Relaxed surfaces of NiHfPd (P4/nmm)

Miller indices refer to the conventional cell with roughly a = 3.3 Å, c = 8.4 Å. A slab's termination, or an adsorbate's site, needn't be the most stable one. Unless it was free, the lattice is the bulk crystal's, which may come from another functional.

A (001) slab (4 Hf, 4 Ni and 4 Pd atoms), relaxed in r2SCAN:
12
Lattice="3.301 0 0 0 3.301 0 0 0 30.3104" pbc="T T F"
Pd 0.825 0.825 7.51
Hf 2.476 2.476 8.995
Ni 0.825 0.825 10.276
Ni 2.476 2.476 11.551
Hf 0.825 0.825 12.876
Pd 2.476 2.476 14.324
Pd 0.825 0.825 15.987
Hf 2.476 2.476 17.434
Ni 0.825 0.825 18.759
Ni 2.476 2.476 20.035
Hf 0.825 0.825 21.315
Pd 2.476 2.476 22.8

A (110) slab (10 Hf, 10 Ni and 10 Pd atoms), relaxed in r2SCAN:
30
Lattice="4.6684 0 0 0 8.4869 0 0 0 24.3367" pbc="T T F"
Hf 0 1.919 7.506
Pd 2.334 3.341 7.531
Pd 0 5.146 7.531
Hf 2.334 6.568 7.506
Ni 2.334 0.634 7.741
Ni 0 7.853 7.741
Pd 0 3.41 9.745
Pd 2.334 5.077 9.745
Ni 0 0.701 9.803
Ni 2.334 7.786 9.803
Hf 2.334 1.989 9.866
Hf 0 6.498 9.866
Ni 2.334 0.656 12.168
Hf 0 1.986 12.168
Pd 2.334 3.453 12.168
Pd 0 5.034 12.168
Hf 2.334 6.501 12.168
Ni 0 7.831 12.168
Ni 0 0.701 14.534
Hf 2.334 1.989 14.47
Hf 0 6.498 14.47
Ni 2.334 7.786 14.534
Pd 0 3.41 14.591
Pd 2.334 5.077 14.591
Ni 2.334 0.634 16.596
Ni 0 7.853 16.596
Hf 0 1.919 16.831
Pd 2.334 3.341 16.806
Pd 0 5.146 16.806
Hf 2.334 6.568 16.831

A (111) slab (10 Hf, 10 Ni and 10 Pd atoms), relaxed in r2SCAN:
30
Lattice="4.6684 0 0 2.3342 8.802 0 0 0 25.8119" pbc="T T F"
Pd 4.668 4.071 7.674
Hf 2.334 5.481 7.963
Ni 4.668 6.635 8.501
Ni 2.334 7.84 8.826
Hf 2.334 0.376 8.916
Pd 4.668 1.702 9.223
Pd 2.334 3.355 9.616
Hf 4.668 4.752 10.201
Ni 2.334 5.991 10.465
Ni 4.668 7.352 10.84
Hf 2.334 8.588 11.218
Pd 2.334 1.175 11.509
Pd 4.668 2.704 11.953
Hf 2.334 4.093 12.371
Ni 4.668 5.378 12.769
Ni 2.334 6.655 13.043
Hf 4.668 7.94 13.44
Pd 4.668 0.527 13.859
Pd 2.334 2.056 14.303
Hf 4.668 3.445 14.594
Ni 2.334 4.681 14.972
Ni 4.668 6.042 15.346
Hf 2.334 7.281 15.611
Pd 4.668 8.679 16.196
Pd 4.668 1.529 16.589
Hf 2.334 2.855 16.896
Ni 4.668 4.193 16.986
Ni 2.334 5.398 17.311
Hf 4.668 6.552 17.849
Pd 2.334 7.962 18.138
